Relaxed surfaces of N5Ti8Hg6 (P-3m1)

Miller indices refer to the conventional cell with roughly a = 3.1 Å, c = 34.1 Å. A slab's termination, or an adsorbate's site, needn't be the most stable one. Unless it was free, the lattice is the bulk crystal's, which may come from another functional.

A (0001) slab (6 Hg, 5 N and 8 Ti atoms), relaxed in r2SCAN:
19
Lattice="3.0817 0 0 -1.5408 2.6688 0 0 0 45.7131" pbc="T T F"
Hg 0 0 7.199
Hg 0 0 10.15
Ti 1.541 0.89 12.485
N 0 1.779 13.567
Ti 0 0 14.649
Hg 1.541 0.89 17.004
Ti 0 0 19.37
N 0 1.779 20.431
Ti 1.541 0.89 21.634
N 0 0 22.857
Ti 0 1.779 24.08
N 1.541 0.89 25.282
Ti 0 0 26.343
Hg 0 1.779 28.709
Ti 0 0 31.064
N 1.541 0.89 32.146
Ti 0 1.779 33.228
Hg 0 0 35.563
Hg 0 0 38.514

A (01-11) slab (24 Hg, 20 N and 32 Ti atoms), relaxed in r2SCAN with the first 40 atoms held:
76
Lattice="3.0817 0 0 -1.5408 34.0052 0 0 0 28.8584" pbc="T T F"
Hg 0 18.756 11.655
Hg 0 15.878 11.882
N 1.541 2.768 12.022
Hg 0 13.04 12.105
N 1.541 25.028 12.054
Ti 0 33.136 12.308
Ti 0 8.595 12.455
Hg 0 28.522 12.671
Ti 0 3.895 12.825
Ti 0 24.036 13.024
N 0 0.419 13.099
Ti 1.541 10.807 13.173
Ti 1.541 30.948 13.373
Hg 1.541 6.321 13.527
Ti 1.541 26.248 13.743
Ti 1.541 1.707 13.89
N 0 9.815 14.144
Hg 1.541 21.804 14.092
N 0 32.075 14.176
Hg 1.541 18.965 14.316
Hg 1.541 16.087 14.543
N 0 2.977 14.682
N 0 25.238 14.714
Hg 1.541 13.249 14.766
Ti 1.541 33.346 14.969
Ti 1.541 8.805 15.116
Hg 1.541 28.732 15.332
Ti 1.541 4.104 15.486
Ti 1.541 24.245 15.685
N 1.541 0.628 15.76
Ti 0 11.017 15.834
Ti 0 31.158 16.033
Hg 0 6.53 16.187
Ti 0 26.457 16.403
Ti 0 1.916 16.55
N 1.541 10.024 16.805
Hg 0 22.013 16.753
N 1.541 32.285 16.837
Hg 0 19.175 16.977
Hg 0 16.297 17.203
Hg 0 28.274 7.23
Ti 1.541 30.664 8.306
Ti 1.541 25.996 8.587
N 0 31.805 8.869
Hg 1.541 12.347 9.097
Hg 1.541 15.286 9.056
N 0 24.888 9.283
Ti 1.541 32.989 9.857
Hg 1.541 28.376 10.049
Ti 1.541 23.937 10.295
N 1.541 0.293 10.5
Ti 0 10.591 10.719
Ti 0 30.765 10.738
Ti 0 26.063 11.105
Hg 0 21.614 11.18
Ti 0 1.427 11.404
N 1.541 9.505 11.432
N 1.541 31.898 11.569
N 1.541 3.154 17.29
N 1.541 25.547 17.427
Ti 0 33.626 17.454
Hg 0 13.439 17.678
Ti 0 8.989 17.754
Ti 0 4.287 18.12
Ti 0 24.461 18.14
N 0 0.754 18.358
Ti 1.541 11.115 18.564
Hg 1.541 6.677 18.809
Ti 1.541 2.064 19.002
N 0 10.165 19.575
Hg 1.541 19.767 19.803
Hg 1.541 22.706 19.762
N 0 3.248 19.989
Ti 1.541 9.056 20.272
Ti 1.541 4.389 20.553
Hg 0 6.778 21.628

A (01-12) slab (24 Hg, 20 N and 32 Ti atoms), relaxed in r2SCAN with the first 34 atoms held:
76
Lattice="3.0817 0 0 0 34.318 0 0 0 27.8195" pbc="T T F"
Ti 0 10.778 11.861
Hg 0 21.812 11.924
Ti 0 33.388 11.903
Ti 1.541 3.859 12.049
N 1.541 25.284 12.278
Hg 0 19 12.367
N 1.541 0.415 12.592
Hg 0 6.332 12.56
Hg 0 28.816 12.623
Hg 0 16.148 12.816
N 1.541 9.864 12.905
Ti 1.541 31.289 13.134
Ti 0 1.76 13.28
Hg 0 13.336 13.259
Ti 0 24.37 13.323
N 0 32.475 13.848
Ti 1.541 26.631 13.867
N 1.541 3.089 13.972
Ti 0 8.932 13.952
Ti 1.541 11.193 14.497
Ti 1.541 33.803 14.539
Hg 1.541 22.227 14.561
Ti 0 4.274 14.686
N 0 25.699 14.915
Hg 1.541 19.415 15.003
N 0 0.83 15.228
Hg 1.541 6.747 15.197
Hg 1.541 29.231 15.259
N 0 10.279 15.541
Hg 1.541 16.563 15.452
Ti 0 31.704 15.77
Ti 1.541 2.175 15.917
Hg 1.541 13.751 15.895
Ti 1.541 24.785 15.959
Hg 0 14.817 7.182
Hg 0 28.12 7.235
Hg 0 11.926 7.672
Ti 1.541 30.612 8.11
N 0 31.797 8.58
Ti 1.541 25.935 8.76
Ti 1.541 10.321 9.441
N 0 24.879 9.547
Ti 1.541 33.058 9.474
Hg 1.541 15.792 9.913
N 0 0.1 10.015
Hg 1.541 28.453 10.018
N 0 9.316 10.264
Hg 1.541 12.932 10.531
Ti 0 30.9 10.522
Ti 1.541 24.028 10.643
Ti 1.541 1.301 10.825
Ti 0 26.231 11.243
N 0 2.721 11.336
N 1.541 32.097 11.262
Ti 1.541 8.499 11.385
Ti 0 27.064 16.435
N 1.541 32.842 16.484
N 0 3.467 16.557
Ti 1.541 9.332 16.577
Ti 0 34.263 16.994
Ti 0 11.535 17.177
Ti 1.541 4.663 17.297
Hg 0 22.632 17.288
N 1.541 26.248 17.556
N 1.541 1.146 17.805
Hg 0 7.11 17.801
Hg 0 19.772 17.907
Ti 0 2.506 18.346
N 1.541 10.684 18.273
Ti 0 25.242 18.379
Ti 0 9.628 19.059
N 1.541 3.766 19.239
Ti 0 4.951 19.709
Hg 1.541 23.638 20.148
Hg 1.541 7.443 20.584
Hg 1.541 20.746 20.638

A (01-13) slab (24 Hg, 20 N and 32 Ti atoms), relaxed in r2SCAN with the first 46 atoms held:
76
Lattice="3.0817 0 0 -1.5408 34.833 0 0 0 29.6206" pbc="T T F"
Ti 1.541 8.595 11.626
Ti 1.541 31.44 11.716
Ti 0 10.891 11.998
N 0 2.77 12.088
N 0 32.676 12.338
Ti 0 24.555 12.427
Hg 0 16.318 12.545
Ti 1.541 4.007 12.71
Ti 1.541 26.851 12.799
Ti 1.541 34.053 12.927
Hg 0 6.511 13.033
N 1.541 10.059 13.109
Hg 0 13.548 13.199
N 1.541 0.613 13.512
Hg 1.541 22.512 13.824
N 0 26.001 13.914
Hg 1.541 29.548 13.99
Ti 0 2.007 14.097
Ti 0 9.209 14.224
Ti 0 32.053 14.313
Hg 1.541 19.742 14.478
Ti 1.541 11.505 14.596
N 1.541 3.384 14.685
N 1.541 33.29 14.935
Ti 1.541 25.169 15.025
Hg 1.541 16.932 15.142
Ti 0 4.62 15.308
Ti 0 27.465 15.397
Ti 0 34.666 15.524
Hg 1.541 7.125 15.63
N 0 10.672 15.706
Hg 1.541 14.161 15.796
N 0 1.227 16.109
Hg 0 23.126 16.421
N 1.541 26.615 16.512
Hg 0 30.162 16.588
Ti 1.541 2.62 16.694
Ti 1.541 9.822 16.821
Ti 1.541 32.667 16.91
Hg 0 20.355 17.076
Ti 0 12.118 17.193
N 0 3.997 17.283
N 0 33.903 17.532
Ti 0 25.782 17.622
Ti 1.541 5.234 17.905
Ti 1.541 28.078 17.994
Hg 0 14.621 7.079
Hg 0 11.755 7.712
Hg 1.541 28.389 8.691
Ti 0 30.965 9.335
Ti 1.541 10.288 9.591
N 1.541 32.187 9.715
Hg 1.541 15.751 9.752
Ti 0 26.317 10.383
N 0 9.339 10.474
Hg 1.541 12.947 10.532
Ti 0 33.515 10.507
N 0 0.08 10.956
N 1.541 25.326 11.262
Hg 0 28.959 11.418
Ti 1.541 1.341 11.678
Ti 0 0.499 17.942
Hg 0 7.715 18.203
N 1.541 11.348 18.359
N 1.541 1.76 18.664
Ti 0 3.158 19.114
Hg 1.541 23.726 19.089
N 0 27.335 19.146
Ti 0 10.356 19.237
N 1.541 4.486 19.906
Hg 1.541 20.922 19.869
Ti 1.541 26.386 20.029
Ti 0 5.708 20.286
Hg 1.541 8.284 20.929
Hg 0 24.918 21.908
Hg 0 22.052 22.542

A (10-10) slab (24 Hg, 20 N and 32 Ti atoms), relaxed in r2SCAN with the first 46 atoms held:
76
Lattice="3.0817 0 0 0 33.9004 0 0 0 29.8233" pbc="T T F"
Ti 1.541 1.222 11.798
Ti 1.541 10.35 11.798
N 1.541 24.615 11.798
N 1.541 31.474 11.798
N 0 2.426 12.688
N 0 9.285 12.688
Ti 0 23.55 12.688
Hg 0 28.05 12.688
Ti 0 32.679 12.688
N 1.541 0 13.577
Ti 1.541 3.487 13.577
Ti 1.541 8.201 13.577
Hg 1.541 12.66 13.577
Hg 1.541 15.507 13.577
Hg 1.541 18.394 13.577
Hg 1.541 21.241 13.577
Ti 1.541 25.699 13.577
Ti 1.541 30.414 13.577
Ti 0 1.222 14.467
Hg 0 5.85 14.467
Ti 0 10.35 14.467
N 0 24.615 14.467
N 0 31.474 14.467
N 1.541 2.426 15.356
N 1.541 9.285 15.356
Ti 1.541 23.55 15.356
Hg 1.541 28.05 15.356
Ti 1.541 32.679 15.356
N 0 0 16.246
Ti 0 3.487 16.246
Ti 0 8.201 16.246
Hg 0 12.66 16.246
Hg 0 15.507 16.246
Hg 0 18.394 16.246
Hg 0 21.241 16.246
Ti 0 25.699 16.246
Ti 0 30.414 16.246
Ti 1.541 1.222 17.136
Hg 1.541 5.85 17.136
Ti 1.541 10.35 17.136
N 1.541 24.615 17.136
N 1.541 31.474 17.136
N 0 2.426 18.025
N 0 9.285 18.025
Ti 0 23.55 18.025
Ti 0 32.679 18.025
Hg 0 28.213 7.226
Ti 1.541 25.843 8.409
Ti 1.541 30.514 8.476
N 0 24.688 9.018
N 0 31.609 9.129
Ti 1.541 23.665 9.961
Hg 1.541 28.099 10.05
Ti 1.541 32.722 10.199
Hg 0 15.404 10.524
Hg 0 12.484 10.639
Hg 0 18.422 10.595
Hg 0 21.298 10.666
N 0 0.109 10.897
Ti 0 25.721 10.924
Ti 0 30.426 10.909
Ti 1.541 3.474 18.915
Ti 1.541 8.179 18.9
N 1.541 33.791 18.927
Hg 1.541 12.603 19.157
Hg 1.541 15.478 19.228
Hg 1.541 21.417 19.184
Hg 1.541 18.496 19.299
Ti 0 1.178 19.624
Hg 0 5.801 19.773
Ti 0 10.235 19.863
N 1.541 2.291 20.695
N 1.541 9.212 20.805
Ti 0 3.387 21.347
Ti 0 8.058 21.415
Hg 1.541 5.687 22.597
